Relaxed point defects in KAgLa2Te4 (P21/c)

Each is one defect in a periodic cell, named by the atoms that it adds and removes. Nearby atoms may have rearranged, and its site needn't be the most stable one. Unless it was free, the lattice is the bulk crystal's, which may come from another functional.

One Te vacancy (Ag8K8La16Te31, charge +2), loosely relaxed in r2SCAN:
63
Lattice="1.3559 9.3718 -8.0039 1.3559 -9.3718 -8.0039 -15.6794 0 0.0198" pbc="T T T"
La -1.189 -1.178 -14.64
K -5.412 1.148 -14.019
La -9.742 -1.208 -13.438
Te 0.332 -3.511 -13.002
Te 0.404 1.123 -12.998
Ag -12.572 -3.521 -12.513
Te -3.403 -1.204 -12.276
Te -3.41 3.499 -12.311
Te -8.104 -3.533 -11.801
Te -8.117 1.067 -11.674
Ag 0.919 3.466 -11.557
Te -11.894 -1.193 -11.041
Te -11.887 3.442 -10.98
La -1.889 -3.571 -10.656
La -1.858 1.166 -10.66
La -1.89 5.822 -10.65
K -6.062 -5.846 -9.966
K -6.065 -1.225 -9.954
K -6.096 3.526 -10.003
La -10.255 -3.528 -9.582
La -10.393 5.857 -9.355
La -10.369 1.114 -9.298
Ag -13.565 -0.319 -9.092
Te -0.261 -5.858 -9.002
Te -0.425 -1.236 -8.978
Te -0.277 3.524 -9.011
Te -0.349 8.154 -9.025
Ag -13.264 8.236 -8.461
Te -4.078 -8.234 -8.303
Te -4.099 1.18 -8.297
Te -4.067 5.851 -8.272
Te -4.062 -3.524 -8.242
Te -8.957 -5.804 -7.704
Te -8.966 -1.277 -7.663
Te -8.854 3.496 -7.742
Te -8.867 8.222 -7.745
Ag 0.219 -8.233 -7.562
Ag 0.21 1.186 -7.542
Te -12.673 5.851 -7.052
Te -12.625 -8.16 -6.96
Te -12.595 1.125 -6.947
La -2.519 -5.917 -6.664
La -2.605 -1.127 -6.619
La -2.504 3.495 -6.646
K -6.752 5.854 -6.051
K -6.785 -3.535 -5.984
K -6.793 1.159 -6.006
La -11.113 3.555 -5.437
La -10.95 -6.089 -5.204
La -10.973 -0.989 -5.182
Te -1.066 -3.52 -5.069
Te -0.954 1.134 -4.997
Te -4.76 3.493 -4.307
Te -4.788 -1.183 -4.25
Te -9.62 -3.54 -3.792
Te -9.517 1.266 -3.69
Ag -0.433 3.497 -3.558
Ag -14.496 -3.526 -3.529
Te -13.309 -1.124 -2.991
Te -13.272 3.532 -3.002
La -3.183 1.172 -2.643
K -7.473 -1.196 -1.989
La -11.794 1.199 -1.315

One Te vacancy (Ag8K8La16Te31, charge -2), loosely relaxed in r2SCAN:
63
Lattice="1.3559 9.3718 -8.0039 1.3559 -9.3718 -8.0039 -15.6794 0 0.0198" pbc="T T T"
La -1.245 -1.159 -14.659
K -5.558 1.19 -14.007
La -9.805 -1.167 -13.365
Te 0.346 1.126 -13.012
Ag -12.538 -3.464 -12.506
Te -3.444 -1.173 -12.268
Te -3.403 3.474 -12.272
Te -8.219 -3.462 -11.713
Te -8.223 1.192 -11.691
Ag 0.935 3.492 -11.544
Te -12.02 -1.116 -11.069
Te -11.946 -5.802 -10.985
Te -12.012 3.357 -10.917
La -1.839 5.823 -10.677
La -1.873 -3.494 -10.622
La -1.808 1.128 -10.606
K -6.211 -5.801 -9.968
K -6.182 -1.154 -9.992
K -6.168 3.487 -9.98
La -10.575 5.897 -9.557
La -10.486 -3.393 -9.383
La -10.487 1.117 -9.313
Te -0.308 -5.836 -9
Te -0.262 -1.232 -8.971
Te -0.329 3.511 -8.99
Ag -13.222 8.299 -8.447
Te -4.119 -8.182 -8.289
Te -4.089 -3.509 -8.251
Te -4.076 1.137 -8.278
Te -4.095 5.859 -8.304
Ag -12.9 -2.036 -7.783
Te -8.924 3.555 -7.782
Te -8.916 8.212 -7.751
Te -8.986 -5.758 -7.681
Te -8.821 -1.182 -7.676
Ag 0.28 -8.216 -7.535
Ag 0.304 1.141 -7.538
Te -12.69 5.885 -7.055
Te -12.631 -8.097 -6.955
Te -12.634 1.207 -6.908
La -2.552 3.502 -6.652
La -2.512 -5.858 -6.617
La -2.487 -1.191 -6.628
K -6.834 -3.518 -5.974
K -6.866 1.203 -6.013
K -6.882 5.877 -6.04
La -11.112 3.531 -5.401
La -11.086 -1.219 -5.336
La -11.131 -5.805 -5.231
Ag -13.214 -3.447 -5.212
Te -0.938 -3.536 -5.016
Te -1.007 1.185 -4.998
Te -1.069 5.881 -5.024
Te -4.748 -1.175 -4.268
Te -4.79 3.55 -4.283
Te -9.552 1.235 -3.709
Te -9.447 -3.52 -3.642
Ag -0.402 3.533 -3.542
Te -13.41 -1.004 -2.995
La -3.222 1.199 -2.645
K -7.538 -1.142 -2.005
La -11.793 1.173 -1.358
Te -1.749 -1.177 -1.006

One Te vacancy (Ag8K8La16Te31, charge +1, atomic moments summing to 0.4 μB), loosely relaxed in r2SCAN:
63
Lattice="1.3559 9.3718 -8.0039 1.3559 -9.3718 -8.0039 -15.6794 0 0.0198" pbc="T T T"
La -1.182 -1.185 -14.643
K -5.433 1.152 -14.026
La -9.761 -1.24 -13.448
Te 0.346 -3.511 -12.999
Te 0.385 1.125 -12.999
Ag -12.496 -3.537 -12.526
Te -3.403 -1.202 -12.28
Te -3.412 3.496 -12.305
Te -8.078 -3.519 -11.793
Te -8.112 1.049 -11.664
Ag 0.941 3.457 -11.545
Te -11.922 -1.17 -11.061
Te -11.882 3.427 -11.002
La -1.89 -3.57 -10.663
La -1.863 1.164 -10.654
La -1.889 5.826 -10.652
K -6.084 -5.844 -9.963
K -6.117 3.523 -10.01
K -6.082 -1.224 -9.948
La -10.27 -3.533 -9.622
La -10.404 5.864 -9.356
La -10.367 1.113 -9.293
Ag -13.574 -0.263 -9.118
Te -0.276 -5.857 -9.001
Te -0.426 -1.236 -8.977
Te -0.291 3.522 -9.01
Te -0.338 8.161 -9.023
Ag -13.204 8.249 -8.474
Te -4.08 -8.236 -8.299
Te -4.098 1.181 -8.291
Te -4.066 5.849 -8.275
Te -4.065 -3.53 -8.246
Te -8.96 -5.782 -7.706
Te -8.97 -1.29 -7.673
Te -8.842 3.498 -7.74
Te -8.849 8.212 -7.735
Ag 0.24 -8.227 -7.553
Ag 0.229 1.189 -7.529
Te -12.702 5.816 -7.115
Te -12.641 -8.139 -6.947
Te -12.594 1.135 -6.94
La -2.524 -5.913 -6.657
La -2.607 -1.141 -6.618
La -2.505 3.497 -6.639
K -6.762 5.85 -6.057
K -6.805 -3.535 -5.986
K -6.81 1.156 -6.014
La -11.108 3.585 -5.431
La -10.932 -6.108 -5.207
La -10.96 -0.976 -5.174
Te -1.058 -3.524 -5.053
Te -0.969 1.13 -4.997
Te -4.762 3.491 -4.303
Te -4.788 -1.181 -4.247
Te -9.601 -3.547 -3.786
Te -9.499 1.274 -3.67
Ag -0.423 3.494 -3.554
Ag -14.514 -3.52 -3.437
Te -13.306 -1.1 -3.023
Te -13.288 3.484 -3.015
La -3.187 1.171 -2.639
K -7.491 -1.196 -1.994
La -11.783 1.196 -1.296

One Te vacancy (Ag8K8La16Te31, charge -1, atomic moments summing to 0.5 μB), loosely relaxed in r2SCAN:
63
Lattice="1.3559 9.3718 -8.0039 1.3559 -9.3718 -8.0039 -15.6794 0 0.0198" pbc="T T T"
La -1.227 -1.161 -14.644
K -5.509 1.204 -14.002
La -9.832 -1.159 -13.351
Te 0.367 1.125 -13.004
Ag -12.562 -3.459 -12.475
Te -3.383 3.488 -12.261
Te -3.418 -1.179 -12.25
Te -8.253 -3.478 -11.715
Te -8.251 1.22 -11.733
Ag 0.925 3.483 -11.538
Te -11.953 -5.814 -10.979
Te -12.046 -1.129 -10.995
Te -11.979 3.553 -11.011
La -1.819 5.821 -10.666
La -1.863 -3.508 -10.607
La -1.791 1.127 -10.602
K -6.182 -5.81 -9.984
K -6.172 -1.161 -10.001
K -6.146 3.501 -9.985
La -10.497 -3.403 -9.38
La -10.51 1.174 -9.371
La -10.492 5.911 -9.416
Te -0.304 -5.844 -8.995
Te -0.302 3.506 -8.986
Te -0.376 8.192 -9.005
Te -0.237 -1.245 -8.947
Ag -13.223 8.267 -8.484
Te -4.108 -8.188 -8.284
Te -4.067 1.132 -8.281
Te -4.075 5.857 -8.291
Te -4.088 -3.51 -8.247
Te -8.923 3.527 -7.755
Te -8.973 -5.765 -7.715
Ag -13.053 -2.011 -7.702
Te -8.86 -1.148 -7.725
Te -8.903 8.236 -7.711
Ag 0.261 -8.207 -7.538
Ag 0.279 1.145 -7.525
Te -12.628 -8.112 -6.99
Te -12.63 1.146 -6.975
Te -12.701 5.88 -7.029
La -2.506 -5.862 -6.613
La -2.497 -1.195 -6.62
La -2.537 3.491 -6.644
K -6.824 -3.511 -5.986
K -6.831 1.185 -6.01
K -6.865 5.869 -6.017
La -11.146 3.521 -5.401
La -11.13 -5.792 -5.303
Ag -13.405 -3.379 -5.288
La -11.068 -1.181 -5.343
Te -0.909 -3.532 -5.018
Te -0.994 1.159 -4.987
Te -1.061 5.866 -5.01
Te -4.749 -1.197 -4.255
Te -4.78 3.543 -4.277
Te -9.503 -3.515 -3.682
Te -9.549 1.235 -3.726
Ag -0.422 3.515 -3.54
Te -13.353 -1.118 -3.014
La -3.22 1.19 -2.643
K -7.518 -1.159 -1.986
La -11.793 1.167 -1.378

One K vacancy (Ag8K7La16Te32, charge -1), relaxed in r2SCAN:
63
Lattice="1.3559 9.3718 -8.0039 1.3559 -9.3718 -8.0039 -15.6794 0 0.0198" pbc="T T T"
La -1.232 -1.142 -14.633
La -9.746 -1.171 -13.354
Te 0.385 1.156 -13.003
Ag -12.559 -3.515 -12.449
Te -3.384 -1.186 -12.253
Te -3.384 3.516 -12.295
Te -8.195 -3.527 -11.696
Te -8.224 1.181 -11.742
Ag 0.944 3.519 -11.546
Te -12.006 -1.151 -10.998
Te -11.934 3.507 -10.997
La -1.862 1.184 -10.668
La -1.879 -3.525 -10.641
La -1.888 5.828 -10.64
K -6.143 -1.132 -10.067
K -6.126 3.479 -10.07
K -6.149 -5.891 -9.933
La -10.403 1.157 -9.372
La -10.449 -3.508 -9.345
La -10.442 5.884 -9.342
Te -0.286 -5.842 -8.999
Te -0.364 -1.185 -8.999
Te -0.294 3.528 -8.996
Te -0.355 8.179 -8.998
Ag -13.232 8.204 -8.45
Ag -13.238 -1.161 -8.449
Te -4.06 -8.202 -8.29
Te -4.099 -3.497 -8.268
Te -4.092 1.164 -8.292
Te -4.099 5.857 -8.261
Te -8.904 -5.857 -7.738
Te -8.868 -1.167 -7.709
Te -8.861 3.512 -7.74
Te -8.903 8.214 -7.705
Ag 0.275 -8.203 -7.543
Ag 0.27 1.17 -7.545
Te -12.605 -8.179 -6.988
Te -12.671 -3.515 -6.986
Te -12.604 1.193 -6.976
Te -12.675 5.84 -6.99
La -2.547 -5.88 -6.643
La -2.573 -1.158 -6.634
La -2.531 3.502 -6.648
K -6.832 -3.585 -5.997
K -6.815 1.172 -5.998
K -6.828 5.929 -5.993
La -11.06 -5.848 -5.361
La -11.07 3.54 -5.363
La -11.112 -1.181 -5.349
Te -1.039 -3.496 -5.013
Te -0.977 1.154 -5.007
Te -1.037 5.865 -5.016
Ag -13.916 -3.502 -4.445
Te -4.782 -1.184 -4.253
Te -4.774 3.525 -4.29
Te -9.551 -3.505 -3.693
Te -9.55 1.182 -3.736
Ag -0.408 3.513 -3.544
Te -13.345 -1.144 -2.996
Te -13.282 3.493 -2.999
La -3.203 1.184 -2.63
K -7.517 -1.133 -1.924
La -11.74 1.161 -1.334

One Ag vacancy (Ag7K8La16Te32, charge -1), relaxed in r2SCAN:
63
Lattice="1.3559 9.3718 -8.0039 1.3559 -9.3718 -8.0039 -15.6794 0 0.0198" pbc="T T T"
La -1.189 -1.144 -14.668
K -5.471 1.176 -13.996
La -9.799 -1.189 -13.384
Te 0.314 -3.5 -13.005
Te 0.376 1.166 -13.008
Ag -12.54 -3.526 -12.473
Te -3.416 -1.178 -12.258
Te -3.403 3.539 -12.286
Te -8.197 -3.51 -11.7
Te -8.198 1.173 -11.738
Ag 0.954 3.521 -11.542
Te -11.994 -1.162 -10.991
Te -11.929 3.491 -10.991
La -1.849 1.193 -10.655
La -1.888 -3.535 -10.636
La -1.859 5.882 -10.604
K -6.154 -5.854 -10.005
K -6.157 -1.17 -10.003
K -6.146 3.514 -10.004
La -10.398 1.15 -9.362
La -10.437 -3.503 -9.348
La -10.47 5.879 -9.341
Te -0.308 -5.842 -9.002
Te -0.366 -1.182 -9.012
Te -0.302 3.525 -8.998
Te -0.343 8.2 -8.996
Ag -13.232 -1.171 -8.449
Te -4.109 -8.183 -8.285
Te -4.096 -3.504 -8.257
Te -4.088 1.167 -8.295
Te -4.098 5.86 -8.253
Te -8.872 -5.87 -7.742
Te -8.864 -1.168 -7.716
Te -8.867 3.497 -7.737
Te -8.871 8.202 -7.694
Ag 0.317 -8.213 -7.545
Ag 0.282 1.169 -7.538
Te -12.59 -8.197 -6.996
Te -12.672 -3.531 -7.003
Te -12.595 1.183 -6.995
Te -12.628 5.837 -6.978
La -2.522 -5.863 -6.639
La -2.558 -1.151 -6.637
La -2.525 3.503 -6.642
K -6.843 -3.521 -5.994
K -6.826 1.171 -5.998
K -6.842 5.857 -5.994
La -11.107 -5.868 -5.385
La -11.089 3.547 -5.366
La -11.129 -1.195 -5.322
Te -1.038 -3.495 -5.003
Te -0.982 1.158 -5.001
Ag -13.897 -3.502 -4.438
Te -4.778 -1.181 -4.272
Te -4.767 3.519 -4.289
Te -9.552 -3.537 -3.697
Te -9.542 1.172 -3.726
Ag -0.398 3.517 -3.537
Te -13.311 -1.176 -2.977
Te -13.28 3.5 -2.978
La -3.196 1.158 -2.616
K -7.519 -1.178 -1.989
La -11.793 1.123 -1.357

One La vacancy (Ag8K8La15Te32, charge -3), relaxed in r2SCAN:
63
Lattice="1.3559 9.3718 -8.0039 1.3559 -9.3718 -8.0039 -15.6794 0 0.0198" pbc="T T T"
La -1.207 -1.158 -14.635
K -5.474 1.17 -14.083
La -9.772 -1.133 -13.266
Te 0.355 1.177 -13.009
Ag -12.496 -3.463 -12.395
Te -3.409 3.491 -12.268
Te -3.411 -1.156 -12.242
Te -8.096 1.186 -11.896
Te -8.202 -3.524 -11.704
Ag 1.054 3.536 -11.531
Te -11.954 -1.151 -10.998
Te -11.887 3.474 -10.986
La -1.888 -3.519 -10.637
La -1.836 1.178 -10.625
La -1.888 5.84 -10.642
K -6.189 -5.84 -10.027
K -6.306 -1.106 -9.986
K -6.277 3.447 -9.982
La -10.432 -3.407 -9.339
La -10.443 5.789 -9.332
Te -0.326 -5.849 -9.015
Te -0.37 -1.183 -8.995
Te -0.323 3.522 -9.006
Ag -13.131 -1.141 -8.456
Ag -13.174 8.196 -8.464
Te -4.091 -8.201 -8.308
Te -4.11 -3.501 -8.273
Te -4.111 1.172 -8.3
Te -4.103 5.869 -8.267
Te -8.884 -5.887 -7.777
Te -8.894 8.226 -7.74
Te -8.802 -1.335 -7.588
Te -8.797 3.684 -7.626
Ag 0.293 -8.199 -7.537
Ag 0.35 1.169 -7.507
Te -12.619 -8.174 -7.012
Te -12.681 -3.539 -7.004
Te -12.692 5.854 -6.988
Te -12.612 1.166 -6.928
La -2.535 -5.853 -6.634
La -2.581 -1.157 -6.644
La -2.548 3.507 -6.649
K -6.934 1.177 -6.099
K -6.859 -3.617 -5.957
K -6.863 5.958 -5.959
La -11.068 3.498 -5.472
La -11.087 -1.175 -5.437
La -11.07 -5.888 -5.296
Te -1.058 -3.488 -5.01
Te -1.034 1.17 -5.003
Te -1.056 5.861 -5.011
Ag -13.813 -3.572 -4.406
Te -4.79 -1.177 -4.262
Te -4.786 3.526 -4.296
Te -9.546 -3.535 -3.678
Te -9.529 1.18 -3.731
Ag -0.333 3.52 -3.536
Te -13.331 -1.157 -3
Te -13.252 3.504 -2.987
La -3.225 1.185 -2.654
K -7.559 -1.183 -2.007
La -11.769 1.143 -1.381
Te -1.728 -1.178 -1.007

One La vacancy (Ag8K8La15Te32, charge -2, atomic moments summing to 0.6 μB), relaxed in r2SCAN:
63
Lattice="1.3559 9.3718 -8.0039 1.3559 -9.3718 -8.0039 -15.6794 0 0.0198" pbc="T T T"
La -1.203 -1.156 -14.632
K -5.468 1.169 -14.071
La -9.784 -1.124 -13.272
Te 0.371 1.176 -13.002
Ag -12.51 -3.449 -12.392
Te -3.404 3.499 -12.273
Te -3.412 -1.159 -12.242
Te -8.117 1.187 -11.889
Te -8.203 -3.506 -11.705
Ag 1.045 3.536 -11.535
Te -11.956 -1.15 -10.969
Te -11.888 3.473 -10.983
La -1.887 -3.521 -10.638
La -1.834 1.182 -10.631
La -1.89 5.845 -10.642
K -6.182 -5.837 -10.026
K -6.284 -1.108 -9.988
K -6.265 3.448 -9.986
La -10.424 -3.434 -9.335
La -10.46 5.808 -9.344
Te -0.319 -5.844 -9.011
Te -0.359 -1.181 -9
Te -0.308 3.533 -9.008
Ag -13.184 8.19 -8.486
Ag -13.155 -1.142 -8.446
Te -4.083 -8.198 -8.309
Te -4.107 -3.499 -8.27
Te -4.095 1.175 -8.293
Te -4.108 5.87 -8.262
Te -8.885 -5.894 -7.772
Te -8.906 8.21 -7.726
Te -8.822 -1.311 -7.607
Te -8.85 3.64 -7.641
Ag 0.277 -8.196 -7.536
Ag 0.324 1.182 -7.531
Te -12.625 -8.181 -7.025
Te -12.683 -3.537 -7.003
Te -12.691 5.857 -6.985
Te -12.622 1.159 -6.933
La -2.528 -5.853 -6.635
La -2.579 -1.157 -6.642
La -2.537 3.513 -6.65
K -6.916 1.167 -6.087
K -6.856 -3.604 -5.963
K -6.859 5.935 -5.964
La -11.034 -1.229 -5.408
La -11.057 3.547 -5.418
La -11.074 -5.89 -5.307
Te -1.05 -3.488 -5.006
Te -0.997 1.167 -5.008
Te -1.047 5.864 -5.006
Ag -13.841 -3.582 -4.413
Te -4.786 -1.171 -4.261
Te -4.778 3.525 -4.298
Te -9.544 -3.549 -3.665
Te -9.539 1.181 -3.743
Ag -0.36 3.521 -3.536
Te -13.337 -1.158 -3.036
Te -13.266 3.493 -3.005
La -3.212 1.187 -2.655
K -7.55 -1.18 -2.004
La -11.767 1.146 -1.378
Te -1.724 -1.176 -1.007

One interstitial Te atom (Ag8K8La16Te33, charge -2), loosely relaxed in r2SCAN:
65
Lattice="1.3559 9.3718 -8.0039 1.3559 -9.3718 -8.0039 -15.6794 0 0.0198" pbc="T T T"
La -1.266 -1.134 -14.727
K -5.4 1.279 -14.036
La -9.66 -1.117 -13.404
Te 0.331 0.793 -12.943
Ag -12.491 -3.422 -12.485
Te -3.273 3.539 -12.401
Te -3.436 -1.178 -12.3
Te -8.051 -3.443 -11.77
Te -8.207 1.315 -11.849
Ag 1.137 3.128 -11.417
Te -11.862 -1.048 -11.082
La -1.794 -3.511 -10.69
La -1.842 1.18 -10.712
La -1.972 5.921 -10.687
Te -11.808 3.555 -10.458
K -6.1 3.573 -10.142
K -6.078 -5.793 -9.966
K -6.074 -1.114 -10.042
La -10.3 -3.423 -9.42
Te -0.246 -5.906 -9.276
La -10.21 1.182 -9.338
La -10.251 5.967 -9.324
Te -0.306 3.567 -9.096
Te -0.342 -1.149 -9.039
Ag -13.195 -0.89 -8.604
Ag -13.197 8.085 -8.597
Te -4.111 1.283 -8.378
Te -3.957 -8.051 -8.269
Te -3.943 -3.547 -8.265
Te -4.144 5.872 -8.307
Te -8.943 -5.804 -7.674
Te -8.681 -1.127 -7.716
Te -8.684 3.568 -7.719
Te -8.728 8.312 -7.708
Ag 0.359 1.222 -7.629
Ag 0.277 -8.207 -7.506
Te -12.416 -3.182 -7.197
Te -12.514 -8.33 -7.142
Te -12.503 1.293 -6.977
Te -12.55 5.874 -6.999
La -2.634 -1.063 -6.716
La -2.487 3.542 -6.705
La -2.033 -5.737 -6.507
K -6.762 -3.536 -6.043
K -6.751 1.254 -6.022
K -6.755 5.902 -6.019
Te -14.653 -5.539 -5.799
La -11.521 -5.734 -5.377
La -10.973 -1.098 -5.412
La -10.951 3.6 -5.399
Te -0.951 1.211 -5.109
Te -0.985 5.918 -5.121
Te -1.209 -2.968 -4.81
Te -4.874 -1.098 -4.316
Te -4.723 3.569 -4.34
Ag -14.168 -3.495 -3.941
Te -9.553 -3.515 -3.79
Ag -0.289 3.57 -3.753
Te -9.438 1.261 -3.742
Te -13.176 3.573 -3.058
Te -13.191 -1.093 -3.049
La -3.186 1.186 -2.714
K -7.452 -1.08 -2.01
La -11.675 1.238 -1.376
Te -1.711 -1.169 -1.033

One interstitial Te atom (Ag8K8La16Te33, charge -1, atomic moments summing to 0.7 μB), loosely relaxed in r2SCAN:
65
Lattice="1.3559 9.3718 -8.0039 1.3559 -9.3718 -8.0039 -15.6794 0 0.0198" pbc="T T T"
La -1.288 -1.188 -14.759
K -5.397 1.302 -14.026
La -9.669 -1.097 -13.348
Te 0.326 0.717 -12.97
Ag -12.521 -3.384 -12.471
Te -3.264 3.54 -12.397
Te -3.445 -1.203 -12.313
Te -8.207 1.335 -11.805
Te -8.112 -3.419 -11.689
Ag 1.126 3.004 -11.388
Te -11.849 -5.752 -11.016
Te -11.903 -1.012 -11.032
La -1.816 -3.548 -10.718
La -1.857 1.148 -10.723
La -1.868 5.861 -10.697
Te -11.812 3.725 -10.583
K -6.099 3.565 -10.121
K -6.067 -5.777 -9.962
K -6.089 -1.121 -10.02
La -10.385 -3.372 -9.36
Te -0.264 -5.93 -9.305
La -10.279 1.277 -9.334
La -10.24 6.043 -9.294
Te -0.331 -1.188 -9.077
Te -0.279 3.511 -9.087
Ag -13.219 -0.876 -8.546
Ag -13.219 8.149 -8.54
Te -4.099 1.223 -8.37
Te -4.109 5.82 -8.352
Te -3.977 -8.098 -8.301
Te -3.938 -3.568 -8.27
Te -8.942 -5.74 -7.659
Te -8.759 -1.076 -7.716
Te -8.722 3.605 -7.7
Te -8.741 8.366 -7.665
Ag 0.363 1.157 -7.628
Ag 0.283 -8.241 -7.52
Te -12.521 -8.259 -7.099
Te -12.536 -3.163 -7.037
Te -12.518 1.348 -6.965
Te -12.556 5.921 -6.979
La -2.573 -1.116 -6.734
La -2.48 3.5 -6.717
La -2.123 -5.825 -6.573
K -6.761 -3.502 -6.045
K -6.753 1.231 -6.025
K -6.771 5.9 -6.009
Te 0.941 -5.739 -5.844
La -11.398 -5.728 -5.358
La -10.975 3.653 -5.359
La -10.983 -1.023 -5.343
Te -0.934 1.156 -5.11
Te -0.995 5.883 -5.133
Te -1.027 -3.12 -4.899
Te -4.725 3.533 -4.371
Ag -13.885 -3.334 -4.35
Te -4.788 -1.172 -4.332
Te -9.531 -3.454 -3.768
Ag -0.303 3.525 -3.776
Te -9.432 1.314 -3.716
Te -13.209 -1.003 -2.986
La -3.19 1.162 -2.739
K -7.439 -1.096 -2.019
La -11.653 1.297 -1.361
Te -1.703 -1.185 -1.061

One interstitial Te atom (Ag8K8La16Te33, charge -3, atomic moments summing to 0.5 μB), relaxed in r2SCAN:
65
Lattice="1.3559 9.3718 -8.0039 1.3559 -9.3718 -8.0039 -15.6794 0 0.0198" pbc="T T T"
La -1.287 -1.127 -14.735
K -5.398 1.284 -14.038
La -9.644 -1.112 -13.399
Te 0.372 0.724 -12.908
Ag -12.516 -3.42 -12.479
Te -3.309 3.555 -12.415
Te -3.446 -1.154 -12.297
Te -8.036 -3.449 -11.768
Te -8.207 1.313 -11.838
Ag 1.001 3.179 -11.468
Te -11.855 -1.04 -11.08
La -1.829 -3.51 -10.693
La -1.819 1.236 -10.723
La -1.922 5.877 -10.694
Te -11.871 3.546 -10.452
K -6.089 3.568 -10.146
K -6.074 -5.793 -9.96
K -6.071 -1.114 -10.035
La -10.286 -3.416 -9.424
Te -0.235 -5.863 -9.271
La -10.215 1.202 -9.337
La -10.266 5.953 -9.34
Te -0.346 -1.148 -9.038
Te -0.264 3.594 -9.015
Ag -13.214 -0.873 -8.614
Ag -13.202 8.083 -8.582
Te -4.124 1.274 -8.381
Te -3.967 -8.042 -8.281
Te -3.953 -3.552 -8.265
Te -4.143 5.854 -8.323
Te -8.942 -5.79 -7.673
Te -8.678 -1.123 -7.711
Te -8.682 3.576 -7.717
Te -8.72 8.299 -7.716
Ag 0.354 1.211 -7.609
Ag 0.246 -8.205 -7.487
Te -12.513 -8.317 -7.152
Te -12.434 -3.19 -7.229
Te -12.506 1.293 -6.956
Te -12.548 5.871 -6.987
La -2.648 -1.074 -6.724
La -2.505 3.531 -6.715
La -2.037 -5.765 -6.475
K -6.762 -3.528 -6.04
K -6.741 1.248 -6.02
K -6.742 5.909 -6.02
Te -14.631 -5.597 -5.829
La -11.53 -5.728 -5.356
La -10.982 -1.119 -5.407
La -10.938 3.6 -5.387
Te -0.957 1.199 -5.096
Te -0.995 5.918 -5.112
Te -1.146 -2.962 -4.833
Te -4.86 -1.114 -4.307
Te -4.745 3.564 -4.339
Ag -14.063 -3.474 -4.062
Te -9.552 -3.516 -3.78
Ag -0.292 3.564 -3.756
Te -9.418 1.256 -3.747
Te -13.169 3.574 -3.052
Te -13.2 -1.076 -3.034
La -3.187 1.193 -2.701
K -7.439 -1.095 -2.01
La -11.645 1.241 -1.379
Te -1.706 -1.168 -1.032

One interstitial K atom (Ag8K9La16Te32, charge +1), relaxed in r2SCAN:
65
Lattice="1.3559 9.3718 -8.0039 1.3559 -9.3718 -8.0039 -15.6794 0 0.0198" pbc="T T T"
La -1.205 -1.24 -14.671
K -5.456 1.121 -14.013
La -9.729 -1.173 -13.343
Te 0.368 1.14 -13.091
Ag -12.543 -3.479 -12.445
Te -3.397 -1.223 -12.29
Te -3.471 3.437 -12.298
Te -8.165 -3.495 -11.712
Te -8.162 1.189 -11.709
Ag 0.881 3.422 -11.453
Te -11.915 3.603 -11.08
Te -11.916 -5.815 -10.954
Te -11.979 -1.114 -11.004
La -1.896 -3.577 -10.691
La -1.837 1.111 -10.653
La -1.943 5.732 -10.654
K -6.098 -5.841 -10.026
K -6.126 -1.172 -10.012
K -6.142 3.495 -9.964
La -10.385 -3.436 -9.375
La -10.428 1.209 -9.372
La -10.45 5.937 -9.34
Te -0.457 -6.023 -9.133
Te -0.389 8.034 -9.096
Te -0.337 -1.278 -9.026
Te -0.311 3.453 -8.975
Ag -13.222 -1.084 -8.47
Ag -13.283 8.239 -8.456
Te -4.114 -8.287 -8.323
Te -4.098 -3.528 -8.302
Te -4.066 1.112 -8.31
Te -4.102 5.804 -8.264
Te -8.909 3.545 -7.752
Ag 0.282 -8.47 -7.667
Te -8.8 -5.811 -7.747
Te -8.85 -1.089 -7.731
Te -8.861 8.229 -7.706
Ag 0.286 1.072 -7.55
Te -12.523 -8.179 -6.983
Te -12.596 1.242 -6.976
Te -12.672 5.892 -6.996
Te -12.465 -3.35 -6.916
La -2.705 -5.932 -6.686
La -2.545 -1.213 -6.659
La -2.52 3.436 -6.645
K -14.555 -5.706 -6.326
K -6.832 -3.506 -6.025
K -6.8 1.182 -6.038
K -6.828 5.84 -6.012
La -11.093 3.59 -5.36
La -10.873 -5.792 -5.311
La -11.011 -1.05 -5.302
Te -1.057 -3.579 -4.987
Te -0.976 1.075 -5.014
Te -1.023 5.814 -5.02
Ag -13.861 -3.255 -4.371
Te -4.804 -1.284 -4.318
Te -4.772 3.468 -4.323
Te -9.507 -3.455 -3.656
Te -9.487 1.28 -3.719
Ag -0.374 3.445 -3.594
Te -13.301 -0.994 -2.952
La -3.278 1.048 -2.738
K -7.494 -1.178 -1.991
La -11.684 1.226 -1.344
